Relaxed structures from a DFT study of a regular O atom near the interface of amorphous Al2O3 on bixbyite In2O3(001)

They can include metastable forms and reference structures, such as a clean host or a free molecule. Learned potentials proposed many of the starting structures, and made any amorphous part.

A reaction's end (Al44HIn48O138, charge +1), relaxed in r2SCAN:
231
Lattice="10.1571 0 0 0 10.1571 0 0 0 26.5713" pbc="T T T"
O 6.486 4.04 0.115
O 1.948 4.515 0.267
O 3.871 9.467 0.327
In 2.666 7.774 0.957
In 7.868 2.698 1.117
In 0.076 4.961 1.089
In 7.6 7.76 1.149
In 0.207 9.839 1.068
In 5.28 0.569 1.24
In 2.699 2.785 1.233
In 5.348 5.433 1.27
O 9.306 1.248 2.088
O 1.193 6.443 2.137
O 6.301 9.099 2.131
O 4.194 4.029 2.223
O 4.001 6.793 2.332
O 1.715 9.174 2.408
O 3.656 1.336 2.537
O 8.731 4.137 2.481
O 6.791 6.343 2.528
O 9.071 8.666 2.467
O 6.495 1.742 2.613
O 1.362 3.636 2.676
In 7.818 0.127 3.323
In 2.65 5.246 3.315
In 9.971 2.676 3.684
In 0.475 7.765 3.653
In 5.513 7.764 3.672
In 4.912 2.677 3.761
In 2.659 0.157 3.991
In 7.788 5.227 4.065
O 1.345 1.706 4.832
O 6.439 3.678 4.827
O 9.102 6.814 4.804
O 3.998 8.727 4.758
O 8.738 1.271 4.867
O 3.653 4.14 4.904
O 1.725 6.358 4.88
O 6.786 9.194 4.854
O 6.314 6.441 5.239
O 1.246 9.112 5.209
O 4.094 1.336 5.275
O 9.204 4.033 5.261
In 0.15 0.497 6.222
In 2.682 2.707 6.224
In 7.773 2.696 6.23
In 5.216 4.9 6.239
In 0.155 5.588 6.223
In 2.668 7.778 6.215
In 7.752 7.782 6.211
In 5.225 9.968 6.209
O 6.334 1.363 7.186
O 1.265 4.051 7.208
O 4.096 6.441 7.199
O 9.182 9.121 7.183
O 3.639 9.206 7.547
O 1.715 1.281 7.585
O 9.112 1.729 7.643
O 6.796 4.126 7.56
O 8.731 6.363 7.555
O 6.409 8.752 7.628
O 4.021 3.663 7.675
O 1.337 6.821 7.653
In 7.752 0.167 8.403
In 2.682 5.245 8.432
In 4.861 7.794 8.748
In 0.498 2.703 8.759
In 5.571 2.706 8.774
In 9.95 7.788 8.761
In 2.676 0.165 9.104
In 7.77 5.248 9.087
O 6.416 6.829 9.839
O 4.018 1.731 9.932
O 9.118 3.664 9.872
O 1.326 8.76 9.905
O 8.722 9.221 9.948
O 6.794 1.282 9.951
O 1.716 4.128 9.986
O 3.634 6.382 9.969
O 6.373 4.066 10.31
O 9.192 6.44 10.333
O 4.087 9.152 10.324
O 1.249 1.363 10.363
In 5.199 0.531 11.318
In 2.679 2.679 11.335
In 7.788 2.714 11.278
In 0.141 4.884 11.29
In 5.256 5.613 11.272
In 2.683 7.822 11.299
In 7.729 7.796 11.273
In 0.119 9.998 11.31
O 4.147 4.031 12.159
O 6.281 9.133 12.242
O 1.233 6.432 12.338
O 9.184 1.373 12.399
O 6.431 1.81 12.645
O 8.758 4.126 12.645
O 6.809 6.377 12.616
O 4.031 6.878 12.687
O 9.095 8.764 12.662
O 1.675 9.186 12.697
O 1.367 3.649 12.754
O 3.624 1.309 12.855
In 2.741 5.264 13.35
In 7.676 0.13 13.423
In 4.935 2.751 13.835
In 0.407 7.739 13.804
In 9.992 2.757 13.913
In 5.52 7.755 13.923
In 7.887 5.334 14.15
In 2.577 0.078 14.283
O 3.851 4.277 14.8
O 8.949 6.992 14.929
O 6.98 8.982 14.904
O 4.15 9.02 15.026
O 1.046 1.423 15.103
O 6.733 3.579 15.084
O 8.666 1.129 15.226
O 5.768 1.259 15.228
O 2.105 6.264 15.213
O 9.371 4.212 15.34
O 6.13 6.174 15.268
O 1.144 8.898 15.506
Al 7.23 2.004 15.792
Al 7.991 8.083 15.966
Al 4.778 0.121 16.104
Al 10.09 0.209 16.069
Al 6.029 4.748 16.241
O 3.315 1.113 16.305
Al 3.081 4.936 16.264
O 1.623 3.887 16.429
Al 1.742 7.318 16.598
Al 1.92 2.098 16.733
Al 0.089 4.827 16.718
O 9.164 9.06 16.945
O 4.632 4.095 17.112
O 0.216 6.576 17.278
O 7.459 4.886 17.387
O 7.073 7.62 17.387
O 0.686 0.994 17.552
O 7.313 2.06 17.561
O 2.91 6.189 17.589
H 1.645 9.484 17.564
O 5.569 9.892 17.607
O 1.628 8.619 18.023
O 9.773 3.963 18.292
Al 8.005 3.487 18.4
Al 7.556 6.312 18.417
Al 9.84 8.099 18.381
O 2.442 2.785 18.472
Al 4.167 3.215 18.554
Al 5.852 8.302 18.604
Al 6.521 0.813 18.723
O 4.146 8.026 19.069
Al 0.724 0.749 19.334
Al 1.089 3.617 19.346
O 5.014 1.833 19.377
Al 3.336 6.239 19.379
O 6.176 6.594 19.405
O 8.879 6.936 19.457
O 4.28 4.585 19.64
Al 2.693 8.785 19.622
O 6.837 9.404 19.605
O 9.774 9.511 19.614
O 6.941 3.913 19.715
O 2.433 0.348 19.784
O 7.717 1.44 20.047
O 0.264 2.24 20.164
O 1.883 4.903 20.231
O 1.996 7.325 20.241
Al 5.934 5.304 20.589
Al 8.239 9.828 20.676
Al 3.937 1.085 20.771
Al 6.486 2.57 20.912
O 4.234 6.264 21.214
Al 8.554 6.776 21.272
Al 3.676 4.276 21.415
O 3.089 2.514 21.502
Al 9.249 2.283 21.584
Al 1.641 6.169 21.639
O 5.521 1.219 21.729
O 7.286 5.679 21.733
O 3.674 9.449 21.682
O 5.433 3.947 21.771
O 7.902 8.371 21.805
O 9.188 0.542 22.004
O 10.037 6.106 22.004
O 7.739 2.947 22.114
Al 4.002 7.694 22.235
O 0.141 3.392 22.515
O 2.474 4.695 22.681
Al 1.826 2.871 22.822
O 2.379 7.372 22.84
O 1.497 0.975 22.915
Al 6.92 4.24 23.096
Al 2.923 10.132 23.171
Al 0.011 0.084 23.405
Al 9.945 4.956 23.419
Al 6.954 8.304 23.357
Al 5.737 1.191 23.479
O 5.226 7.766 23.497
O 0.096 8.575 23.948
O 6.919 10.037 23.97
O 4.111 0.888 24.083
O 6.141 2.745 24.155
O 8.415 4.671 24.172
O 6.11 5.41 24.161
O 7.946 7.372 24.443
Al 1.739 7.707 24.541
O 1.667 3.155 24.598
O 0.849 5.88 24.56
O 2.482 9.352 24.636
O 9.498 1.07 24.772
Al 4.826 6.353 24.918
Al 2.327 4.883 25.162
O 4.109 4.59 25.318
Al 7.477 5.792 25.277
Al 7.934 0.366 25.378
O 3.125 6.809 25.428
Al 9.442 7.777 25.402
Al 0.474 2.263 25.578
Al 5.267 3.271 25.586
Al 3.226 0.469 25.733
O 6.015 6.737 26.296
O 0.878 8.077 26.317
O 8.611 9.159 26.308
O 4.214 2.001 26.41
O 1.593 1.171 26.518
O 6.934 1.19 26.503
O 8.787 6.345 26.548
O 9.585 3.234 26.552

A reaction's end (Al44HIn48O138, charge +1), relaxed in r2SCAN:
231
Lattice="10.1571 0 0 0 10.1571 0 0 0 26.5713" pbc="T T T"
O 6.516 4.034 0.118
O 1.974 4.524 0.266
O 3.887 9.459 0.343
In 2.679 7.764 0.951
In 7.886 2.692 1.121
In 0.095 4.957 1.079
In 7.61 7.752 1.145
In 0.218 9.83 1.069
In 2.713 2.79 1.23
In 5.292 0.567 1.252
In 5.351 5.429 1.253
O 9.319 1.242 2.093
O 1.201 6.441 2.138
O 6.316 9.096 2.132
O 4.207 4.032 2.225
O 4.01 6.791 2.33
O 1.725 9.167 2.41
O 3.663 1.339 2.542
O 8.745 4.139 2.479
O 6.793 6.34 2.522
O 9.078 8.661 2.466
O 6.506 1.742 2.623
O 1.374 3.637 2.674
In 7.829 0.125 3.322
In 2.656 5.25 3.311
In 0.482 7.765 3.649
In 9.977 2.683 3.679
In 5.515 7.766 3.664
In 4.919 2.681 3.76
In 2.659 0.163 3.986
In 7.792 5.233 4.055
O 1.346 1.713 4.83
O 6.439 3.691 4.823
O 9.102 6.822 4.803
O 4.001 8.734 4.755
O 8.739 1.28 4.866
O 3.655 4.15 4.901
O 1.729 6.364 4.881
O 6.787 9.202 4.853
O 6.316 6.45 5.234
O 1.244 9.121 5.206
O 4.091 1.346 5.277
O 9.206 4.042 5.259
In 0.148 0.507 6.216
In 2.679 2.72 6.217
In 7.772 2.708 6.22
In 5.213 4.915 6.23
In 0.152 5.602 6.217
In 2.665 7.793 6.209
In 7.748 7.792 6.206
In 5.222 9.977 6.2
O 6.329 1.377 7.174
O 1.262 4.067 7.201
O 4.094 6.458 7.197
O 9.177 9.134 7.178
O 3.63 9.224 7.545
O 1.705 1.3 7.581
O 9.105 1.743 7.639
O 6.792 4.141 7.553
O 8.726 6.378 7.558
O 6.401 8.764 7.625
O 4.013 3.685 7.668
O 1.33 6.841 7.65
In 7.744 0.182 8.389
In 2.677 5.269 8.42
In 0.486 2.726 8.746
In 4.847 7.815 8.745
In 5.564 2.724 8.754
In 9.941 7.806 8.757
In 2.661 0.185 9.098
In 7.755 5.268 9.082
O 6.399 6.846 9.838
O 6.783 1.301 9.934
O 4.005 1.758 9.91
O 9.108 3.692 9.86
O 1.31 8.779 9.911
O 8.705 9.238 9.938
O 1.7 4.166 9.971
O 3.614 6.411 9.972
O 6.352 4.087 10.302
O 9.18 6.469 10.342
O 4.065 9.172 10.322
O 1.237 1.393 10.356
In 5.187 0.554 11.29
In 2.673 2.734 11.304
In 7.772 2.736 11.255
In 0.131 4.915 11.283
In 5.23 5.634 11.268
In 2.668 7.847 11.312
In 7.699 7.82 11.267
In 0.095 10.029 11.291
O 4.127 4.074 12.172
O 6.248 9.151 12.228
O 9.154 1.395 12.377
O 1.222 6.449 12.389
O 6.415 1.83 12.622
O 8.727 4.165 12.619
O 6.77 6.405 12.623
O 9.06 8.802 12.646
O 1.348 3.691 12.729
O 3.993 6.883 12.705
O 1.642 9.214 12.7
O 3.608 1.357 12.791
In 7.63 0.147 13.411
In 2.72 5.287 13.415
In 4.925 2.769 13.807
In 0.355 7.774 13.773
In 9.961 2.789 13.859
In 5.474 7.767 13.934
In 7.841 5.342 14.139
In 2.556 0.214 14.224
O 3.752 4.17 14.81
O 8.937 7.005 14.893
O 6.949 8.973 14.89
O 4.088 9.07 14.945
O 0.99 1.537 15.094
O 6.675 3.587 15.068
O 8.584 1.165 15.193
O 5.714 1.252 15.194
O 9.278 4.153 15.316
O 6.085 6.153 15.288
O 0.983 9.198 15.348
O 2.216 6.284 15.398
Al 7.154 2.017 15.776
Al 7.982 8.089 15.943
Al 4.727 0.111 16.078
Al 9.962 0.369 16.088
H 1.363 8.936 16.214
O 3.263 1.109 16.266
Al 6.054 4.736 16.289
Al 3.092 4.793 16.317
O 1.551 3.856 16.443
Al 1.874 2.086 16.738
Al 10.106 4.646 16.751
O 9.137 9.089 16.9
Al 1.706 6.856 16.981
O 4.659 4.023 17.128
O 0.045 6.361 17.268
O 7.494 4.818 17.415
O 7.115 7.572 17.373
O 7.247 2.025 17.538
O 0.583 1.083 17.552
O 5.555 9.84 17.556
O 2.88 5.853 17.808
O 1.477 8.386 17.886
Al 9.812 8.155 18.346
O 9.738 3.832 18.355
Al 7.618 6.273 18.416
O 2.443 2.755 18.477
Al 7.974 3.378 18.462
Al 4.17 3.162 18.592
Al 5.859 8.246 18.558
Al 6.475 0.768 18.701
O 4.132 7.933 18.916
Al 0.756 0.711 19.299
Al 2.594 8.663 19.294
O 4.981 1.741 19.366
Al 1.102 3.568 19.392
O 6.193 6.528 19.366
Al 3.447 6.179 19.496
O 8.901 6.96 19.463
O 6.811 9.366 19.585
O 9.758 9.518 19.589
O 2.446 0.206 19.714
O 6.904 3.868 19.736
O 4.302 4.498 19.722
O 7.706 1.423 19.988
O 0.328 2.171 20.221
O 2.094 7.281 20.25
O 1.879 4.821 20.335
Al 5.965 5.277 20.615
Al 8.228 9.822 20.655
Al 3.956 0.965 20.778
Al 6.526 2.531 20.94
O 4.322 6.284 21.208
Al 8.583 6.779 21.275
O 3.122 2.419 21.533
Al 3.721 4.164 21.472
Al 9.326 2.26 21.633
Al 1.668 6.145 21.646
O 5.571 1.192 21.735
O 7.332 5.659 21.726
O 5.48 3.919 21.828
O 7.902 8.366 21.799
O 3.741 9.487 21.765
O 9.18 0.518 22.008
O 10.063 6.105 22.014
O 7.799 2.929 22.108
Al 4.012 7.719 22.22
O 0.19 3.391 22.55
O 2.566 4.642 22.749
O 2.408 7.338 22.841
O 1.488 0.96 22.944
Al 1.863 2.837 22.861
Al 6.955 4.21 23.108
Al 2.938 10.152 23.2
Al 0.008 0.054 23.407
Al 9.962 4.955 23.427
Al 6.962 8.286 23.358
Al 5.746 1.17 23.49
O 5.238 7.74 23.5
O 0.122 8.552 23.949
O 6.92 10.012 23.988
O 4.116 0.919 24.115
O 6.188 2.715 24.17
O 8.44 4.652 24.183
O 6.138 5.389 24.162
O 7.969 7.356 24.436
Al 1.768 7.69 24.538
O 1.704 3.118 24.632
O 0.879 5.859 24.559
O 2.514 9.337 24.647
O 9.504 1.05 24.776
Al 4.851 6.348 24.901
Al 2.363 4.86 25.15
O 4.146 4.578 25.344
Al 7.496 5.779 25.28
Al 7.939 0.352 25.386
O 3.152 6.796 25.427
Al 9.461 7.763 25.403
Al 0.486 2.237 25.585
Al 5.299 3.254 25.594
Al 3.24 0.461 25.753
O 6.039 6.732 26.29
O 0.896 8.064 26.317
O 8.626 9.144 26.308
O 4.237 1.996 26.433
O 1.605 1.15 26.533
O 6.951 1.177 26.518
O 8.806 6.335 26.548
O 9.607 3.219 26.558

A reaction's end (Al44HIn48O138, charge +1), relaxed in HSE06:
231
Lattice="10.1571 0 0 0 10.1571 0 0 0 26.5713" pbc="T T T"
O 6.436 3.993 0.166
O 1.933 4.483 0.261
O 3.86 9.476 0.342
In 2.666 7.779 0.963
In 7.86 2.686 1.124
In 0.076 4.943 1.099
In 0.205 9.842 1.082
In 5.279 0.563 1.243
In 2.704 2.781 1.244
In 7.613 7.758 1.159
In 5.357 5.43 1.287
O 9.302 1.244 2.1
O 1.189 6.431 2.14
O 6.306 9.091 2.13
O 4.183 4.037 2.237
O 4 6.79 2.33
O 1.708 9.17 2.414
O 3.657 1.335 2.546
O 8.73 4.13 2.485
O 6.795 6.345 2.533
O 9.072 8.667 2.477
O 6.487 1.725 2.622
O 1.362 3.629 2.682
In 7.816 0.126 3.33
In 2.646 5.24 3.32
In 9.972 2.671 3.689
In 0.476 7.757 3.654
In 5.517 7.764 3.674
In 4.91 2.676 3.764
In 2.661 0.153 3.997
In 7.79 5.223 4.069
O 1.346 1.698 4.838
O 6.438 3.677 4.827
O 9.104 6.806 4.806
O 4.002 8.725 4.759
O 8.742 1.271 4.868
O 3.655 4.134 4.91
O 1.725 6.356 4.879
O 6.786 9.188 4.855
O 6.318 6.437 5.236
O 1.25 9.108 5.207
O 4.096 1.332 5.276
O 9.202 4.032 5.261
In 0.152 0.493 6.221
In 2.684 2.703 6.227
In 7.774 2.694 6.228
In 5.216 4.898 6.237
In 0.156 5.584 6.223
In 2.67 7.775 6.213
In 7.753 7.779 6.21
In 5.226 9.966 6.209
O 6.339 1.359 7.184
O 1.269 4.049 7.207
O 4.094 6.437 7.197
O 9.182 9.12 7.179
O 3.642 9.2 7.545
O 1.714 1.281 7.587
O 9.116 1.725 7.637
O 6.795 4.122 7.557
O 8.733 6.363 7.553
O 1.336 6.817 7.646
O 6.409 8.753 7.622
O 4.025 3.663 7.674
In 7.755 0.166 8.397
In 2.683 5.243 8.428
In 4.862 7.791 8.742
In 0.498 2.701 8.755
In 5.574 2.705 8.768
In 9.952 7.786 8.755
In 2.677 0.162 9.1
In 7.771 5.245 9.082
O 6.414 6.824 9.832
O 6.796 1.287 9.94
O 4.021 1.727 9.929
O 9.12 3.664 9.868
O 1.326 8.76 9.9
O 8.726 9.217 9.934
O 1.712 4.127 9.979
O 3.635 6.384 9.96
O 6.376 4.066 10.3
O 9.192 6.437 10.323
O 4.084 9.152 10.316
O 1.253 1.362 10.356
In 5.203 0.53 11.305
In 2.682 2.682 11.325
In 7.785 2.716 11.271
In 0.142 4.885 11.283
In 5.255 5.61 11.263
In 2.685 7.821 11.292
In 7.728 7.794 11.259
In 0.119 10 11.297
O 4.143 4.035 12.153
O 6.29 9.138 12.223
O 1.237 6.429 12.338
O 9.179 1.373 12.39
O 6.427 1.806 12.632
O 8.761 4.126 12.633
O 6.807 6.376 12.6
O 9.095 8.77 12.637
O 1.368 3.65 12.741
O 4.032 6.874 12.676
O 1.673 9.185 12.684
O 3.622 1.312 12.846
In 2.746 5.261 13.348
In 7.676 0.128 13.41
In 4.93 2.74 13.826
In 0.396 7.746 13.778
In 9.996 2.754 13.896
In 5.526 7.749 13.906
In 7.885 5.326 14.137
In 2.579 0.07 14.268
O 3.855 4.269 14.794
O 8.946 6.986 14.894
O 6.986 8.968 14.877
O 4.163 9.03 14.991
O 1.038 1.405 15.084
O 6.729 3.573 15.076
O 8.659 1.12 15.217
O 5.768 1.26 15.22
O 2.108 6.237 15.212
O 9.369 4.198 15.32
O 6.142 6.166 15.25
O 1.141 8.876 15.485
Al 7.23 2 15.787
Al 7.987 8.065 15.944
Al 4.779 0.117 16.087
Al 10.088 0.196 16.05
Al 6.018 4.741 16.225
O 3.311 1.103 16.271
Al 3.07 4.92 16.259
O 1.615 3.865 16.419
Al 1.718 7.289 16.587
Al 1.919 2.078 16.718
Al 0.079 4.805 16.703
O 9.162 9.045 16.919
O 4.623 4.093 17.108
O 0.19 6.556 17.256
O 7.445 4.881 17.381
O 7.073 7.617 17.376
O 0.697 0.965 17.536
O 7.306 2.055 17.557
O 2.886 6.17 17.587
H 1.603 9.459 17.553
O 5.561 9.89 17.596
O 1.601 8.596 18.01
O 9.762 3.949 18.277
Al 7.992 3.484 18.391
Al 7.548 6.307 18.408
Al 9.819 8.095 18.361
O 2.438 2.768 18.458
Al 4.161 3.209 18.55
Al 5.848 8.3 18.594
Al 6.509 0.813 18.72
O 4.139 8.014 19.046
Al 0.723 0.737 19.321
Al 1.084 3.607 19.326
O 5.003 1.825 19.374
Al 3.316 6.22 19.376
O 6.174 6.593 19.398
O 8.872 6.933 19.445
O 4.276 4.577 19.637
Al 2.685 8.767 19.588
O 6.83 9.405 19.593
O 9.761 9.508 19.592
O 6.936 3.908 19.712
O 2.427 0.325 19.779
O 7.707 1.436 20.049
O 0.257 2.231 20.144
O 1.876 4.905 20.198
O 2.003 7.322 20.242
Al 5.929 5.304 20.584
Al 8.235 9.825 20.663
Al 3.931 1.074 20.774
Al 6.479 2.571 20.912
O 4.226 6.259 21.204
Al 8.551 6.774 21.262
Al 3.675 4.267 21.404
O 3.082 2.507 21.495
Al 9.239 2.274 21.567
Al 1.646 6.162 21.632
O 5.513 1.227 21.731
O 7.284 5.677 21.724
O 3.679 9.457 21.695
O 5.43 3.95 21.769
O 7.898 8.37 21.794
O 9.195 0.535 21.992
O 10.039 6.106 21.991
O 7.734 2.943 22.113
Al 3.996 7.693 22.227
O 0.131 3.388 22.491
O 2.457 4.686 22.649
Al 1.812 2.869 22.807
O 2.382 7.364 22.84
O 1.498 0.976 22.922
Al 6.926 4.243 23.094
Al 2.927 10.137 23.177
Al 6.947 8.315 23.346
Al 0.01 0.089 23.404
Al 9.96 4.954 23.404
Al 5.731 1.201 23.48
O 5.229 7.756 23.482
O 0.108 8.585 23.956
O 6.913 10.044 23.968
O 4.109 0.896 24.092
O 6.14 2.748 24.163
O 8.425 4.696 24.158
O 6.121 5.409 24.168
O 7.95 7.408 24.441
O 0.862 5.879 24.549
Al 1.749 7.703 24.541
O 1.638 3.166 24.581
O 2.496 9.348 24.637
O 9.492 1.072 24.769
Al 4.825 6.337 24.923
Al 2.317 4.876 25.166
Al 7.492 5.835 25.25
O 4.097 4.582 25.289
Al 7.931 0.364 25.378
O 3.13 6.805 25.442
Al 9.451 7.798 25.408
Al 0.466 2.268 25.581
Al 5.253 3.267 25.59
Al 3.22 0.47 25.74
O 6.021 6.715 26.299
O 0.886 8.083 26.323
O 8.62 9.168 26.32
O 4.202 1.997 26.418
O 1.584 1.175 26.521
O 6.935 1.174 26.514
O 8.789 6.36 26.541
O 9.571 3.227 26.561

A reaction's end (Al44HIn48O138, charge +1), relaxed in HSE06:
231
Lattice="10.1571 0 0 0 10.1571 0 0 0 26.5713" pbc="T T T"
O 6.461 3.986 0.168
O 1.955 4.491 0.26
O 3.873 9.467 0.356
In 2.676 7.768 0.956
In 7.874 2.679 1.124
In 0.091 4.939 1.085
In 0.213 9.832 1.081
In 2.714 2.784 1.24
In 7.617 7.749 1.152
In 5.288 0.561 1.252
In 5.358 5.424 1.269
O 9.311 1.236 2.102
O 1.194 6.427 2.14
O 6.316 9.086 2.13
O 4.193 4.037 2.237
O 4.007 6.786 2.326
O 1.714 9.162 2.414
O 3.661 1.336 2.548
O 8.741 4.13 2.48
O 6.794 6.34 2.525
O 9.075 8.662 2.474
O 6.494 1.724 2.628
O 1.371 3.628 2.678
In 7.822 0.123 3.326
In 2.649 5.243 3.312
In 0.48 7.756 3.647
In 9.975 2.676 3.681
In 5.515 7.765 3.663
In 4.913 2.678 3.76
In 2.658 0.159 3.989
In 7.791 5.227 4.056
O 1.344 1.705 4.833
O 6.436 3.688 4.82
O 9.102 6.812 4.804
O 4.002 8.732 4.754
O 8.741 1.278 4.864
O 3.654 4.143 4.905
O 1.726 6.362 4.877
O 6.784 9.195 4.852
O 6.315 6.445 5.229
O 1.246 9.117 5.202
O 4.09 1.342 5.275
O 9.201 4.04 5.256
In 0.147 0.503 6.212
In 2.679 2.715 6.216
In 7.77 2.705 6.216
In 5.211 4.912 6.225
In 0.15 5.597 6.214
In 2.664 7.788 6.204
In 7.746 7.787 6.201
In 5.221 9.974 6.197
O 6.332 1.372 7.169
O 1.263 4.064 7.197
O 4.089 6.453 7.192
O 9.173 9.132 7.17
O 6.788 4.137 7.547
O 3.63 9.216 7.54
O 1.702 1.298 7.579
O 9.106 1.738 7.631
O 8.726 6.378 7.553
O 1.327 6.835 7.641
O 6.398 8.764 7.617
O 4.014 3.684 7.664
In 7.743 0.181 8.379
In 2.675 5.266 8.413
In 0.483 2.724 8.738
In 5.564 2.723 8.746
In 4.845 7.811 8.735
In 9.94 7.803 8.746
In 2.66 0.182 9.091
In 7.755 5.264 9.074
O 6.395 6.84 9.826
O 6.783 1.306 9.921
O 4.007 1.754 9.905
O 9.108 3.691 9.854
O 1.308 8.778 9.902
O 8.706 9.235 9.92
O 1.696 4.163 9.961
O 3.614 6.412 9.961
O 1.239 1.392 10.345
O 6.354 4.087 10.289
O 9.179 6.465 10.329
O 4.061 9.172 10.311
In 7.767 2.739 11.246
In 7.695 7.818 11.247
In 5.189 0.553 11.275
In 2.674 2.736 11.293
In 0.131 4.915 11.272
In 5.228 5.63 11.257
In 2.67 7.846 11.301
In 0.092 10.032 11.272
O 4.124 4.075 12.162
O 6.256 9.157 12.206
O 9.149 1.395 12.366
O 1.225 6.446 12.389
O 6.41 1.825 12.608
O 8.73 4.164 12.604
O 6.768 6.404 12.603
O 9.055 8.808 12.614
O 1.348 3.695 12.714
O 3.993 6.88 12.692
O 1.637 9.213 12.682
O 3.604 1.359 12.783
In 7.629 0.145 13.395
In 2.725 5.286 13.41
In 0.337 7.784 13.737
In 4.921 2.758 13.797
In 9.967 2.787 13.839
In 5.48 7.76 13.914
In 7.842 5.336 14.123
In 2.558 0.202 14.208
O 3.76 4.167 14.798
O 8.937 7 14.859
O 6.957 8.958 14.861
O 4.102 9.074 14.914
O 0.98 1.521 15.071
O 6.673 3.577 15.059
O 8.575 1.15 15.185
O 5.712 1.251 15.189
O 9.276 4.138 15.294
O 6.105 6.142 15.267
O 0.977 9.183 15.322
O 2.231 6.26 15.406
Al 7.152 2.01 15.772
Al 7.98 8.072 15.923
Al 4.726 0.104 16.063
Al 9.962 0.357 16.067
O 3.254 1.093 16.232
H 1.338 8.902 16.184
Al 6.05 4.728 16.271
Al 3.088 4.778 16.308
O 1.549 3.834 16.424
Al 1.871 2.067 16.719
Al 10.102 4.623 16.731
O 9.139 9.071 16.877
Al 1.694 6.823 16.983
O 4.656 4.019 17.119
O 0.033 6.333 17.243
O 7.483 4.814 17.407
O 7.111 7.57 17.359
O 0.587 1.063 17.533
O 7.243 2.018 17.536
O 5.543 9.838 17.549
O 2.866 5.826 17.81
O 1.465 8.357 17.88
O 9.731 3.816 18.335
Al 9.802 8.159 18.334
Al 7.965 3.379 18.448
Al 7.617 6.273 18.403
O 2.441 2.74 18.459
Al 5.854 8.24 18.549
Al 4.165 3.159 18.584
Al 6.465 0.765 18.698
O 4.127 7.915 18.902
Al 0.757 0.704 19.282
Al 2.59 8.645 19.283
O 4.971 1.737 19.362
Al 1.1 3.559 19.372
O 6.199 6.527 19.36
O 8.901 6.96 19.448
Al 3.429 6.16 19.495
O 6.807 9.364 19.571
O 9.75 9.52 19.57
O 2.44 0.187 19.704
O 6.907 3.859 19.733
O 4.305 4.489 19.715
O 7.695 1.413 19.994
O 0.322 2.164 20.201
O 1.878 4.819 20.306
O 2.099 7.274 20.254
Al 5.965 5.274 20.607
Al 8.225 9.819 20.643
Al 3.948 0.962 20.777
Al 6.519 2.53 20.939
O 4.316 6.273 21.2
Al 8.581 6.776 21.263
O 3.115 2.415 21.525
Al 3.72 4.157 21.46
Al 9.314 2.251 21.614
Al 1.673 6.131 21.643
O 5.558 1.197 21.735
O 7.332 5.655 21.715
O 5.478 3.919 21.822
O 7.898 8.363 21.787
O 3.736 9.486 21.767
O 9.186 0.51 21.997
O 10.065 6.102 22
O 7.791 2.921 22.109
Al 4.005 7.712 22.212
O 0.178 3.387 22.526
O 2.547 4.635 22.717
Al 1.848 2.836 22.845
O 2.41 7.328 22.842
O 1.489 0.958 22.947
Al 6.956 4.21 23.106
Al 2.94 10.153 23.203
Al 6.955 8.296 23.346
Al 0.008 0.058 23.406
Al 9.971 4.952 23.413
Al 5.739 1.177 23.489
O 5.24 7.732 23.485
O 0.129 8.559 23.955
O 6.915 10.019 23.983
O 4.114 0.918 24.12
O 6.179 2.718 24.176
O 8.445 4.674 24.17
O 6.145 5.388 24.166
O 7.971 7.389 24.433
O 0.888 5.856 24.549
Al 1.775 7.685 24.539
O 1.675 3.126 24.614
O 2.52 9.333 24.647
O 9.497 1.05 24.773
Al 4.847 6.331 24.905
Al 2.349 4.851 25.154
O 4.131 4.571 25.314
Al 7.508 5.82 25.251
Al 7.936 0.349 25.384
O 3.153 6.793 25.442
Al 9.468 7.783 25.407
Al 0.477 2.24 25.586
Al 5.281 3.248 25.597
Al 3.231 0.461 25.756
O 6.042 6.709 26.291
O 0.9 8.068 26.322
O 8.631 9.151 26.319
O 4.22 1.99 26.437
O 1.592 1.153 26.535
O 6.949 1.16 26.526
O 8.805 6.348 26.539
O 9.591 3.21 26.565
